Relaxed structures: LaTi on amorphous Al2O3

The learned potential PET-MAD made the oxide and the electrode by melting and quenching. DFT then relaxed the atoms toward forces of 0.1 eV/Å.

A periodic stack of oxide and electrode (Al58La22O87Ti22), relaxed in r2SCAN:
189
Lattice="10.5 0 0 0 10.5 0 0 0 26.9158" pbc="T T T"
Al 4.786 1.316 0.177
Al 1.593 2.91 0.214
O 6.4 6.652 0.203
O 3.358 2.388 0.267
O 0.816 6.625 0.32
Al 8.216 10.101 0.258
O 9.053 5.657 0.535
O 8.822 8.334 0.499
O 0.919 1.155 1.026
Al 5.122 5.651 0.98
O 0.212 3.74 1.062
Al 7.346 7.721 1.223
O 2.87 9.227 1.22
O 6.704 9.335 1.255
O 3.493 6.167 1.405
Al 0.017 5.441 1.646
O 5.652 1.39 1.741
Al 9.137 2.273 1.731
O 8.45 0.571 1.766
O 7.792 3.331 2.328
O 5.763 4.851 2.411
Al 6.741 0.061 2.521
Al 0.893 0.793 2.72
O 7.335 6.935 2.812
Al 2.508 9.343 2.844
Al 6.222 2.631 2.941
Al 7.696 5.047 2.937
O 1.158 6.122 2.892
Al 2.857 6.352 3.047
O 9.426 5.292 3.142
O 0.687 9.534 3.077
O 10.313 2.068 3.276
O 2.552 0.578 3.451
O 3.109 7.969 3.785
O 7.004 1.273 3.875
O 6.046 9.408 3.912
O 5.05 3.119 4.207
Al 5.212 4.926 4.196
O 3.402 5.165 4.199
Al 6.572 7.713 4.189
Al 0.061 5.951 4.315
O 7.09 4.67 4.574
Al 0.244 9.089 4.736
Al 0.11 2.809 4.918
O 5.42 6.563 4.976
Al 8.181 0.986 5.122
O 0.76 4.495 5.138
O 10.331 7.462 5.114
O 9.282 10.066 5.062
Al 2.512 0.638 5.245
O 8.911 2.553 5.508
Al 5.535 10.107 5.549
Al 3.092 8.084 5.617
O 1.878 9.462 5.604
O 4.253 0.876 5.702
O 1.265 1.751 5.72
Al 2.466 4.952 5.808
O 7.324 7.886 5.814
Al 4.717 2.632 5.893
Al 7.651 3.777 5.985
O 7.122 0.057 6.293
O 2.505 6.637 6.332
O 4.685 8.675 6.288
Al 8.348 9.179 6.364
O 3.367 3.593 6.487
Al 5.826 7.242 6.648
O 6.229 2.999 6.683
O 8.266 4.698 7.278
O 9.389 9.277 7.702
O 6.148 6.474 8.143
La 1.771 2.454 8.242
Ti 9.796 4.69 8.392
La 0.525 7.779 8.403
La 6.527 4.132 8.977
Al 7.428 7.206 9.341
La 8.26 0.05 9.4
La 4.28 10.284 10.3
Ti 9.638 3.201 10.445
La 1.782 5.02 10.355
Ti 9.503 5.906 10.734
La 0.753 0.885 11.545
La 5.059 7.196 11.896
La 1.55 8.116 12.238
La 8.321 8.453 12.16
La 4.063 3.094 12.36
La 7.733 1.885 12.478
Ti 0.448 3.769 12.959
La 7.713 5.052 13.061
Ti 5.718 9.949 13.388
La 2.92 0.275 13.661
Ti 10.399 6.49 13.885
Ti 2.211 5.224 14.57
Ti 6.62 7.65 14.611
Ti 8.055 10.184 14.756
Ti 10.092 1.539 14.962
Ti 1.965 2.69 15.165
Ti 0.438 9.332 15.277
Ti 10.287 4.332 15.393
La 3.665 8.061 15.391
Ti 7.851 2.457 15.73
Ti 8.965 7.862 15.74
La 4.994 1.358 15.9
La 4.941 4.593 16.367
Ti 0.864 6.844 16.617
Ti 1.271 0.683 17.228
La 8.181 5.621 17.269
Ti 8.966 0.524 17.413
Ti 1.844 4.312 17.419
Ti 9.947 2.784 17.625
La 6.562 9.013 17.593
Ti 10.135 8.813 18.07
Ti 7.192 2.701 18.383
O 3.219 4.154 18.81
La 2.729 8.577 18.868
La 3.794 1.829 19.006
Al 5.793 6.205 19.096
Al 0.207 6.393 19.144
O 4.992 7.845 19.309
O 7.424 6.845 19.455
O 9.931 8.021 19.922
O 7.395 4.092 19.991
Al 7.406 0.597 20.063
Al 9.151 3.853 20.085
Al 3.142 5.363 20.067
La 0.122 0.892 20.279
O 6.076 1.905 20.251
O 10.235 5.277 20.469
O 7.065 9.334 20.503
O 4.972 5.263 20.618
Al 8.273 7.908 20.555
O 2.692 7.004 20.687
Al 5.927 3.603 20.785
Al 5.422 8.689 20.784
O 4.257 9.947 20.975
O 8.427 0.979 21.466
O 3.645 2.225 21.53
O 2.336 4.747 21.588
O 9.29 3.572 21.967
Al 0.331 4.606 22.045
O 5.79 7.467 21.995
Al 3.818 0.576 22.223
O 8.405 7.531 22.32
Al 2.327 6.576 22.356
O 5.774 3.912 22.535
Al 5.422 5.729 22.504
Al 2.819 3.324 22.601
Al 8.501 2.175 22.714
O 2.192 0.342 22.8
O 0.606 6.242 22.825
O 1.125 3.232 22.98
O 3.843 6.05 23.295
Al 9.847 7.387 23.345
O 2.528 8.114 23.347
Al 6.9 7.906 23.39
O 5.1 0.784 23.503
O 10.405 9.13 23.48
Al 1.614 9.549 23.738
O 9.681 1.36 23.801
Al 5.463 2.543 23.763
O 7.252 2.31 23.955
O 6.46 6.215 24.018
O 7.541 9.524 23.982
O 3.782 3.244 24.095
Al 3.94 7.534 24.25
O 5.338 8.559 24.339
Al 9.162 10.193 24.251
Al 0.24 2.699 24.374
Al 5.907 10.203 24.8
O 9.261 7.117 24.932
O 10.037 4.119 24.983
O 1.82 9.779 25.535
O 1.16 1.976 25.645
Al 6.47 5.584 25.635
Al 7.308 2.345 25.785
O 5.448 2.442 25.79
Al 3.863 3.575 25.854
O 7.433 4.198 25.875
O 3.305 7.468 25.911
O 7.072 0.508 26.037
O 9.631 10.295 25.989
O 4.548 10.319 26.165
O 2.33 4.46 26.329
O 4.874 4.983 26.267
Al 0.726 0.42 26.351
Al 9.137 4.163 26.428
Al 3.227 9.194 26.497
Al 9.729 7.091 26.558
Al 2.45 6.159 26.812
O 8.77 2.448 26.876

A periodic stack of oxide and electrode (Al58La22O87Ti22), relaxed in r2SCAN:
189
Lattice="10.5 0 0 0 10.5 0 0 0 26.9784" pbc="T T T"
O 7.666 5.18 -0.001
O 7.162 2.772 0.141
O 2.253 1.443 0.286
Al 8.285 1.461 0.461
O 6.792 7.611 0.703
O 0.209 3.008 1.135
Al 2.139 7.617 1.077
O 2.12 9.415 1.075
O 5.08 3.483 1.231
Al 0.314 9.493 1.201
Al 6.804 4.254 1.306
O 4.037 7.743 1.268
Al 1.341 4.428 1.403
Al 2.285 0.56 1.762
O 0.292 7.856 1.79
O 2.146 6.074 1.907
O 8.709 1.463 2.122
O 10.298 4.991 2.301
O 0.612 0.314 2.402
Al 9.512 3.341 2.421
O 6.21 5.551 2.416
Al 7.057 7.069 2.454
Al 4.069 3.049 2.613
O 2.545 3.826 2.575
O 7.812 3.809 2.711
O 3.59 1.272 2.836
Al 10.328 6.605 2.925
Al 4.318 7.829 3.009
O 6.027 8.232 3.324
Al 9.766 0.917 3.412
O 8.604 6.96 3.363
Al 2.488 5.383 3.599
O 3.549 9.187 3.898
O 9.983 2.617 4.014
Al 6.652 4.285 4.034
O 3.921 6.425 4.035
O 4.973 3.497 4.113
O 1.075 6.397 4.208
Al 4.106 0.362 4.254
O 9.315 10.25 4.536
O 5.844 0.235 4.735
Al 6.22 8.99 4.947
O 2.504 4.207 4.983
O 6.626 5.851 5.005
O 7.399 2.926 5.205
Al 8.313 6.65 5.189
Al 9.133 3.341 5.427
Al 4.999 6.355 5.514
O 9.04 5.077 5.585
O 7.634 8.35 5.655
Al 4.024 3.584 5.834
Al 3.313 8.956 5.766
O 3.33 0.248 5.858
Al 6.507 1.535 5.871
Al 0.945 6.844 5.893
O 9.835 7.511 5.913
O 4.918 8.129 5.879
Al 9.215 9.196 5.868
Al 1.369 3.827 6.256
O 1.995 8.12 6.416
O 5.007 2.211 6.563
O 4.46 5.124 6.588
O 10.348 3.054 6.682
O 2.661 2.896 7.043
O 1.159 5.448 6.964
O 7.33 0.769 7.185
O 9.725 9.916 7.366
Al 3.508 1.251 7.481
La 9.543 5.291 8.28
Al 8.411 10.496 8.431
La 3.091 5.259 8.699
La 0.987 9.003 8.777
La 0.639 2.015 8.919
La 6.232 2.075 9.128
Ti 3.319 0.396 10.236
La 3.28 7.802 10.467
La 6.029 5.204 10.652
La 6.635 8.451 10.92
Ti 3.596 2.865 11.119
La 9.992 6.858 11.135
Ti 9.401 3.326 11.244
Ti 1.419 4.369 11.264
La 9.023 0.217 11.552
Ti 1.26 1.699 11.959
La 6.11 1.626 12.274
Ti 1.543 9.416 12.45
Ti 3.717 5.483 12.636
Ti 7.906 4.568 12.944
Ti 3.512 0.558 13.165
Ti 4.147 8.225 13.24
Ti 1.482 6.875 13.704
Ti 2.693 3.266 13.752
Ti 0.053 4.499 13.759
Ti 6.284 6.472 13.934
Ti 9.062 6.952 13.982
Ti 5.517 3.836 14.247
La 8.76 2.047 14.579
Ti 1.35 0.94 14.698
Ti 10.341 9.044 14.71
La 6.432 9.485 14.899
Ti 2.588 9.144 15.024
Ti 8.107 4.928 15.591
La 3.651 5.975 15.706
Ti 0.154 6.415 16.07
La 4.252 1.406 16.211
La 1.143 3.296 16.748
La 8.411 7.629 17.212
La 8.012 1.178 17.636
La 0.767 9.765 17.649
La 5.837 4.125 18.16
Ti 9.296 4.523 18.351
La 5.276 8.171 18.778
Al 2.7 1.433 19.047
O 6.862 0.087 19.448
O 4.501 1.625 19.448
O 1.877 10.434 19.677
O 7.424 8.016 19.839
Al 7.684 6.199 19.854
Al 8.253 9.63 20.093
O 10.219 4.1 20.309
Al 5.509 0.545 20.408
Al 9.142 2.553 20.366
O 2.474 2.554 20.457
O 4.903 4.182 20.459
O 4.636 9.571 20.639
O 4.745 6.979 20.865
Al 0.783 0.028 21.02
Al 4.177 2.703 21.002
O 0.022 1.623 21.079
Al 1.113 3.363 21.174
La 0.069 6.504 21.187
Al 5.455 5.498 21.41
O 0.061 8.973 21.525
O 1.955 4.992 21.645
O 7.211 5.412 21.561
O 5.501 1.61 21.808
Al 4.524 8.362 21.85
O 8.196 10.228 21.878
O 8.301 2.74 22.133
O 8.441 7.56 22.555
O 1.558 0.199 22.679
Al 8.19 4.447 22.681
O 3.796 3.059 22.777
Al 8.034 1.155 22.943
O 0.877 3.062 22.929
Al 3.158 4.698 22.911
Al 9.332 9.054 22.884
O 9.775 5.17 23.042
O 3.182 8.428 22.993
O 4.807 5.464 23.125
O 5.636 8.66 23.199
Al 0.696 1.46 23.535
Al 5.092 2.025 23.556
Al 1.759 9.231 23.616
Al 7.18 7.96 23.701
O 9.589 0.678 23.881
Al 0.538 4.393 23.971
O 0.301 8.365 24.033
O 4.285 0.577 24.239
O 6.72 1.226 24.181
O 7.471 4.512 24.314
O 2.124 5.189 24.287
Al 4.223 9.252 24.295
O 8.244 9.152 24.497
Al 5.697 5.208 24.701
O 1.595 1.725 25.016
O 6.68 6.83 25.016
O 5.149 3.468 25.077
O 2.599 9.603 25.155
O 10.191 3.773 25.404
Al 6.057 0.186 25.613
Al 8.726 4.701 25.586
Al 9.098 10.36 25.553
Al 3.01 0.803 25.716
Al 0.166 7.711 25.672
O 9.367 6.502 25.774
O 5.231 9.041 25.776
Al 2.672 5.583 25.934
O 4.425 6.103 25.961
Al 7.766 6.88 26.428
O 1.698 7.065 26.369
O 4.804 1.102 26.546
O 9.772 1.276 26.48
Al 0.76 2.432 26.511
O 7.555 0.107 26.558
O 10.11 9.175 26.557
Al 5.419 2.714 26.655
O 2 4.22 26.761
Al 5.118 7.6 26.835

A periodic stack of oxide and electrode (Al58La22O87Ti22), relaxed in r2SCAN:
189
Lattice="10.5 0 0 0 10.5 0 0 0 27.3651" pbc="T T T"
O 8.946 8.752 0.204
O 6.795 0.407 0.424
O 1.267 1.263 0.49
O 6.36 7.8 0.56
O 8.921 2.359 0.702
Al 7.033 6.21 0.668
Al 10.032 7.496 0.828
Al 7.292 9.236 0.848
Al 2.929 1.565 1.202
Al 3.936 6.312 1.221
O 5.5 5.313 1.318
Al 10.459 1.993 1.463
Al 2.556 8.987 1.468
O 8.611 6.613 1.637
O 1.042 7.986 1.757
Al 7.732 1.31 1.858
O 3.613 2.985 1.973
O 6.538 2.539 2.214
O 2.657 5.475 2.241
O 3.794 7.893 2.219
O 2.859 0.098 2.273
Al 5.279 3.693 2.282
O 7.553 9.941 2.514
O 9.462 1.246 2.8
O 1.037 2.739 2.765
Al 1.61 6.701 2.958
Al 2.725 3.768 3.347
Al 8.853 6.275 3.302
O 0.091 5.978 3.412
O 4.56 4.378 3.78
Al 2.788 0.464 4.015
Al 0.139 1.73 4.019
O 8.534 4.659 3.97
Al 4.155 8.051 4.056
Al 7.461 9.189 4.094
O 2.29 7.613 4.304
O 8.608 7.741 4.266
O 5.991 8.2 4.283
O 3.136 2.131 4.431
O 1.097 0.32 4.632
Al 10.434 4.624 4.606
O 1.771 4.59 4.742
O 3.854 9.752 4.714
O 10.306 2.926 5.228
Al 4.872 5.072 5.329
O 5.871 2.297 5.489
O 4.379 6.79 5.454
O 7.615 10.316 5.512
Al 7.992 4.544 5.669
Al 4.207 2.328 5.843
O 6.508 5.494 5.854
O 9.513 5.592 6.018
Al 6.027 7.42 5.959
Al 9.169 7.373 5.976
Al 1.799 7.594 5.997
O 0.134 8.355 6.03
Al 7.198 1.471 6.171
Al 0.735 10.054 6.239
O 3.883 4.03 6.397
O 8.211 2.975 6.541
Al 2.2 4.61 6.483
Al 3.977 9.858 6.519
O 7.624 7.79 6.691
O 2.319 9.167 6.779
O 3.739 1.031 6.949
O 5.432 8.952 6.945
O 0.023 0.868 7.12
Al 10.123 2.642 7.097
O 1.914 6.24 7.055
O 1.213 3.518 7.428
Al 7.229 9.496 7.353
O 7.003 0.836 7.819
La 2.382 1.769 9.049
La 7.051 3.281 9.027
La 1.649 8.29 9.335
La 9.312 0.262 9.369
La 0.508 5.005 9.44
La 5.496 10.468 9.925
La 8.243 7.517 10.262
La 4.235 5.945 10.569
Ti 9.674 2.532 10.853
Ti 4.549 2.893 11.121
Ti 3.271 8.656 11.792
Ti 1.389 0.345 11.925
Ti 6.97 1.72 12.239
Ti 1.458 3.145 12.151
Ti 0.48 8.38 12.251
La 6.816 4.983 12.4
Ti 8.911 10.163 12.37
Ti 9.786 4.872 12.489
Ti 4.207 0.777 12.724
La 6.153 8.733 13.092
La 2.024 5.951 13.259
Ti 9.493 2.205 13.507
Ti 4.074 3.32 13.745
Ti 9.367 7.637 13.991
Ti 2.643 9.307 14.038
Ti 10.469 10.21 14.512
Ti 2.228 1.389 14.569
Ti 7.684 0.481 14.653
Ti 6.681 2.92 14.821
Ti 4.872 1.071 15.327
La 4.549 6.445 15.29
La 1.128 3.993 15.607
La 8.631 5.283 15.613
Ti 4.428 3.564 16.372
La 7.963 8.595 16.706
La 0.924 8.27 16.974
La 4.383 9.017 17.046
La 9.671 1.544 17.093
La 2.623 1.293 17.769
La 6.422 1.583 17.967
La 6.545 5.286 18.528
Ti 3.383 6.335 18.613
La 0.475 4.994 18.915
Ti 3.742 3.93 19.095
O 3.698 8.094 19.253
Al 9.054 10.088 19.72
O 10.141 1.027 20.045
Al 8.789 2.385 20.148
O 0.478 9.179 20.11
O 3.017 0.019 20.468
O 7.78 0.843 20.51
O 7.259 6.342 20.593
O 5.245 1.583 20.719
O 7.455 3.706 20.705
Al 3.908 8.981 20.731
Al 1.135 0.237 20.804
O 9.987 6.23 20.835
O 5.753 9.2 20.761
O 1.724 2.021 20.991
Al 5.71 3.35 21.005
O 3.787 3.557 21.125
O 9.822 3.63 21.066
Al 10.204 7.978 21.085
O 8.598 8.781 21.052
Al 3.477 1.695 21.183
Al 8.496 5.133 21.223
Al 7.029 7.968 21.17
Al 6.328 0.323 21.295
Al 3.141 5.277 21.384
Al 0.834 3.234 21.864
O 1.479 4.886 22.122
O 3.527 8.316 22.38
O 1.254 10.296 22.565
O 0.555 7.69 22.652
O 5.847 3.214 22.825
Al 0.16 5.958 22.834
O 4.157 5.685 22.874
O 8.759 5.664 22.948
O 6.555 7.758 22.888
O 6.083 0.335 23.01
O 3.528 1.437 22.968
Al 1.917 8.697 23.349
Al 4.809 7.302 23.406
O 0.81 2.58 23.485
Al 1.967 0.991 23.71
Al 5.112 1.78 23.759
Al 5.173 4.515 23.828
Al 7.581 6.647 23.922
O 6.123 5.833 24.445
Al 6.057 9.8 24.489
O 0.437 5.42 24.56
O 2.441 9.894 24.699
O 4.381 3.26 24.78
O 2.274 7.398 24.753
O 4.833 8.46 24.816
Al 0.715 3.564 24.972
O 8.798 7.158 25.135
O 5.286 0.719 25.24
O 7.57 9.523 25.175
O 1.895 1.73 25.428
O 0.001 9.858 25.74
O 9.677 3.753 25.819
Al 3.29 8.485 25.754
Al 9.045 8.935 25.754
Al 9.522 5.64 25.86
Al 1.823 6.103 25.945
Al 3.206 2.849 25.961
O 2.1 4.254 26.007
Al 1.46 0.111 26.255
O 6.726 2.815 26.34
Al 5.801 1.445 26.748
Al 8.235 3.408 26.807
O 8.028 5.216 26.93
O 0.252 6.434 26.942
O 3.215 6.796 27.013
O 4.022 1.826 27.183
O 2.652 9.479 27.152

A periodic stack of oxide and electrode (Al58La22O87Ti22), relaxed in r2SCAN:
189
Lattice="10.5 0 0 0 10.5 0 0 0 26.8055" pbc="T T T"
Al 7.815 6.754 0.056
O 8.374 0.232 0.157
O 5.342 3.15 0.29
O 6.044 6.309 0.302
O 3.268 5.001 0.648
O 3.924 8.318 0.805
O 4.57 0.573 0.918
O 0.751 6.149 0.91
Al 2.269 7.398 0.883
O 7.292 8.43 0.98
Al 6.907 2.893 1.12
O 1.289 3.521 1.126
Al 3.021 9.993 1.054
Al 0.707 1.897 1.182
Al 5.557 7.84 1.436
O 8.587 6.499 1.718
O 1.668 8.949 1.733
Al 8.582 0.515 1.837
O 2.096 0.993 1.849
O 6.995 1.345 2.115
O 7.057 4.251 2.082
Al 2.113 4.828 2.124
O 9.769 1.794 2.252
Al 10.189 6.064 2.331
Al 5.48 0.458 2.464
O 2.646 6.572 2.51
O 9.445 9.649 2.48
Al 8.513 8.106 2.57
O 5.583 9.236 2.688
O 5.381 6.606 2.896
O 3.121 3.642 3.088
Al 2.703 1.918 3.244
Al 0.59 8.986 3.162
O 0.666 4.965 3.336
Al 6.558 5.308 3.301
O 10.181 7.506 3.306
O 4.294 1.181 3.582
Al 3.815 6.857 3.762
Al 9.875 1.951 4.046
O 7.571 8.048 4.069
O 1.172 1.956 4.243
Al 5.984 8.824 4.443
O 5.608 4.3 4.495
Al 3.909 4.049 4.633
O 7.771 5.432 4.611
O 4.177 8.315 4.69
O 6.313 0.055 4.816
O 8.414 2.696 4.762
O 1.423 9.122 4.798
O 9.367 0.449 4.866
O 3.118 5.622 4.896
Al 1.244 5.357 4.979
Al 4.83 1.23 5.352
Al 7.163 3.837 5.426
Al 7.654 1.095 5.479
O 3.457 2.61 5.541
Al 7.747 6.952 5.601
Al 3.078 9.213 5.76
Al 1.694 2.388 5.93
O 6.233 2.2 5.952
O 0.566 6.547 5.992
O 1.151 4.012 6.07
O 3.768 0.194 6.265
Al 0.813 8.193 6.326
Al 9.911 0.257 6.558
O 0.763 1.317 6.957
O 8.292 0.752 7.14
O 7.214 4.33 7.114
O 2.384 8.376 7.139
O 10.143 9.156 7.184
La 5.295 5.892 7.574
La 1.113 5.211 8.23
La 7.73 8.649 8.335
Al 8.209 5.312 8.415
La 6.638 2.309 8.482
La 3.144 1.377 8.789
La 10.022 2.215 9.226
La 3.717 7.824 9.484
La 0.546 9.058 9.842
Ti 4.249 4.497 9.917
Ti 6.406 6.356 10.582
Ti 6.926 3.755 10.76
Ti 1.976 3.547 11.017
La 9.842 5.914 11.014
La 5.562 10.173 11.453
Ti 9.132 0.415 11.709
Ti 1.389 1.179 11.729
Ti 4.349 2.315 11.654
Ti 7.952 8.263 11.942
Ti 10.002 2.967 12.454
Ti 5.154 4.555 12.571
La 2.643 6.503 12.702
Ti 7.308 2.349 12.908
Ti 7.64 5.282 13.02
Ti 10.205 8.836 13.102
Ti 5.736 7.245 13.238
La 2.567 9.585 13.835
Ti 7.998 10.198 14.087
La 2.226 3.299 14.236
Ti 0.066 0.749 14.263
Ti 0.205 6.364 14.456
Ti 8.126 7.333 14.749
La 5.411 2.305 15.06
La 9.267 3.246 15.478
La 5.323 9.07 15.518
Ti 9.699 8.755 15.775
La 5.934 5.301 15.854
La 2.89 5.994 16.39
Ti 9.935 6.078 16.906
Ti 1.279 8.315 16.873
La 2.761 0.905 16.987
Ti 0.056 0.282 17.348
La 7.454 0.837 17.473
La 7.924 7.918 18.206
O 9.466 5.614 18.936
La 4.613 8.774 18.858
O 0.214 0.547 19.382
Al 0.172 7.059 19.395
O 3.18 0.392 19.5
Al 1.569 9.955 19.686
O 8.032 1.493 19.859
O 1.61 8.176 19.905
Al 9.297 4.559 20.306
Al 9.697 1.507 20.385
O 5.267 2.719 20.386
O 10.445 3.166 20.435
O 9.289 7.928 20.361
Al 3.803 1.667 20.521
O 6.389 7.619 20.481
O 1.131 5.787 20.581
Al 6.935 2.414 20.837
O 2.896 3.19 20.773
O 7.802 3.914 20.977
Al 1.402 4.043 21.008
O 3.779 5.829 21.048
Al 2.467 7.06 21.02
Al 4.471 4.161 21.282
O 3.923 8.311 21.258
Al 7.892 8.024 21.399
Al 5.185 6.909 21.647
O 1.708 10.228 21.604
O 5.909 5.2 21.891
O 9.455 5.359 21.912
O 4.17 0.771 22.063
O 9.576 0.762 22.076
Al 3.323 9.69 22.186
Al 7.705 5.165 22.376
O 6.779 1.622 22.477
O 1.732 7.306 22.613
O 7.367 9.276 22.603
O 1.159 4.359 22.742
Al 0.409 6.056 22.677
O 7.772 6.904 22.748
Al 0.618 0.297 22.856
Al 7.987 0.378 22.914
O 4.622 3.451 22.968
Al 5.115 1.79 23.205
O 5.348 6.968 23.486
O 1.278 1.7 23.795
Al 5.389 5.031 23.753
O 3.287 9.128 23.833
Al 6.835 7.932 23.933
O 7.184 4.564 24.045
Al 0.65 3.348 24.068
O 0.074 6.794 24.25
Al 1.549 8.1 24.269
O 0.796 9.79 24.299
O 9.485 2.951 24.534
O 8.26 0.316 24.624
O 4.848 1.079 24.821
Al 4.303 9.797 25.083
O 4.459 4.844 25.172
O 5.94 9.197 25.179
Al 1.58 0.748 25.326
Al 8.362 4.112 25.291
O 1.091 4.492 25.375
O 7.963 7.862 25.389
Al 8.995 1.485 25.743
Al 0.331 6.102 25.869
O 1.781 7.411 25.924
O 2.75 2.29 26.007
Al 7.545 9.492 26.003
O 9.005 5.526 26.114
O 2.834 10.238 26.093
O 0.226 1.294 26.391
Al 4.396 1.808 26.41
O 7.989 2.828 26.508
Al 2.291 3.904 26.466
Al 4.926 4.957 26.797

A periodic stack of oxide and electrode (Al58La22O87Ti22), relaxed in r2SCAN:
189
Lattice="10.5 0 0 0 10.5 0 0 0 26.2157" pbc="T T T"
O 7.672 8.537 0.125
Al 10.069 3.501 0.419
O 2 6.109 0.621
O 7.107 5.798 0.689
Al 0.351 6.526 0.698
O 1.351 3.343 1.146
O 9.252 2.052 1.2
O 4.272 4.766 1.247
O 4.477 1.883 1.252
O 6.724 3.388 1.384
O 9.957 5.079 1.355
O 2.659 9.702 1.44
O 6.822 0.367 1.485
Al 5.027 0.071 1.578
Al 10.09 0.477 1.593
Al 7.577 1.906 1.781
Al 7.397 9.154 1.806
O 0.37 7.843 1.939
Al 5.064 3.352 2.024
Al 2.921 5.654 1.999
O 5.61 8.806 2.024
O 1.022 1.134 2.318
Al 1.952 8.443 2.444
Al 7.118 6.013 2.469
O 9.078 9.764 2.45
O 3.222 7.275 2.745
O 7.913 7.588 2.679
Al 1.471 2.941 2.886
Al 2.523 0.456 3.05
Al 9.698 4.827 3.104
Al 9.548 8.028 3.207
O 4.307 0.235 3.269
Al 4.863 7.789 3.253
O 2.268 4.693 3.36
O 7.979 4.732 3.353
O 5.631 6.195 3.413
O 7.631 2.004 3.509
O 5.444 3.554 3.733
O 10.453 3.377 3.76
O 10.024 6.323 3.849
O 1.696 9.541 3.845
O 2.491 2.006 4.008
Al 7.215 3.539 4.463
Al 5.017 4.921 4.812
O 4.909 8.661 4.801
O 9.829 0.702 4.939
Al 8.043 1.006 4.897
O 9.947 8.428 4.948
Al 4.94 10.462 4.935
Al 2.41 5.181 5.129
Al 0.477 9.823 5.152
Al 10.193 2.442 5.284
O 3.846 6.241 5.296
O 6.556 0.373 5.425
Al 10.129 6.715 5.574
O 8.437 2.707 5.679
O 3.542 3.891 5.707
Al 2.814 2.244 5.775
O 6.513 4.652 5.761
O 3.676 0.644 6.043
O 1.071 5.804 6.014
Al 4.57 7.601 6.171
O 1.099 2.609 6.297
O 8.915 6.225 6.706
O 1.229 9.97 6.667
O 5.88 6.909 7.07
Al 7.263 5.75 7.208
O 3.657 8.485 7.323
Al 2.839 10.059 7.444
La 7.189 2.293 8.12
La 0.142 4.386 8.13
La 4.523 4.726 8.333
La 0.055 0.643 8.572
La 9.3 7.659 9.267
La 5.456 8.22 9.32
La 2.078 7.289 9.443
La 3.831 1.937 9.54
Ti 7.318 5.301 10.267
Ti 2.326 10.098 10.466
Ti 8.861 2.923 10.704
Ti 2.071 4.479 10.912
La 7.698 0.012 11.049
Ti 6.028 3.029 11.058
Ti 1.041 1.901 11.317
Ti 9.96 5.285 11.368
Ti 4.7 5.338 11.547
Ti 10.415 9.929 11.658
Ti 4.675 0.111 11.811
Ti 8.527 7.412 12.197
Ti 3.324 8.291 12.287
Ti 0.796 7.496 12.509
Ti 5.889 7.802 12.516
Ti 3.353 2.592 12.61
Ti 2.172 0.022 13.274
Ti 2.735 5.77 13.299
La 7.351 4.758 13.678
La 6.745 1.473 13.938
La 0.374 3.121 13.922
Ti 4.603 4.038 14.262
Ti 4.711 9.397 14.415
La 9.968 6.14 14.7
Ti 7.236 8.534 14.663
Ti 2.44 8.171 14.937
Ti 4.959 6.698 14.958
La 10.01 9.926 14.996
La 3.267 1.404 16.102
La 2.304 5.225 16.401
La 7.128 0.551 17.002
La 9.696 3.233 17.083
La 5.896 4.15 17.325
La 8.665 7.121 17.372
La 4.993 8.314 17.605
O 2.646 4.64 18.796
La 1.197 9.576 18.822
Al 1.956 2.951 18.896
O 3.656 9.392 19.416
O 6.635 10.178 19.392
Al 8.27 4.68 19.519
O 6.672 7.438 19.475
O 6.454 4.688 19.841
O 1.306 7.274 19.838
O 9.316 8.388 19.768
Al 4.967 0.245 19.9
O 0.464 3.333 19.903
Al 2.466 5.95 19.893
Al 7.592 8.833 20.025
O 8.379 2.949 20.114
O 4.068 6.744 20.18
Al 5.78 6.198 20.323
O 0.429 0.64 20.449
Al 9.853 2.022 20.699
O 9.528 5.594 20.718
Al 10.266 7.237 20.736
O 5.479 1.746 21.014
Al 3.606 8.495 21.037
Al 7.19 2.164 21.153
O 8.467 0.907 21.466
Al 0.248 4.439 21.456
O 1.902 5.175 21.473
O 4.825 9.749 21.546
O 2.129 9.39 21.603
O 2.639 1.921 21.687
Al 1.58 0.603 21.769
O 7.572 8.706 21.825
O 6.152 6.138 22.128
Al 4.203 2.312 22.191
O 10.26 2.912 22.243
O 4.392 4.114 22.437
O 3.373 7.337 22.514
O 0.147 7.601 22.534
Al 3.174 5.508 22.63
Al 8.347 10.111 22.665
O 7.102 3.116 22.76
Al 6.738 7.613 22.921
Al 6.031 4.553 23.01
Al 1.396 8.82 23.128
Al 5.277 10.208 23.185
O 0.845 0.076 23.326
O 10.082 5.106 23.337
O 6.91 0.276 23.468
O 4.53 1.284 23.664
Al 9.615 6.729 23.814
O 5.432 8.5 23.763
Al 9.731 3.438 23.884
O 9.156 9.233 23.902
Al 7.397 1.837 24.069
O 9.122 1.632 24.188
O 7.759 6.887 24.179
O 3.234 5.772 24.347
Al 3.907 7.534 24.305
O 2.556 8.762 24.621
Al 0.21 0.907 24.769
O 5.908 4.753 24.773
O 0.516 2.915 25.08
O 6.45 2.321 25.409
O 3.655 3.27 25.364
O 8.738 3.936 25.418
Al 4.744 1.771 25.502
O 10.117 7.289 25.479
O 1.947 0.976 25.572
Al 4.265 5.092 25.621
Al 9.223 8.889 25.565
O 4.933 6.938 25.7
Al 6.725 7.099 25.756
Al 2.101 2.709 25.905
Al 2.843 10.001 25.912
Al 7.074 4.121 26.008
O 4.55 10.477 25.964
O 10.162 10.292 26.147
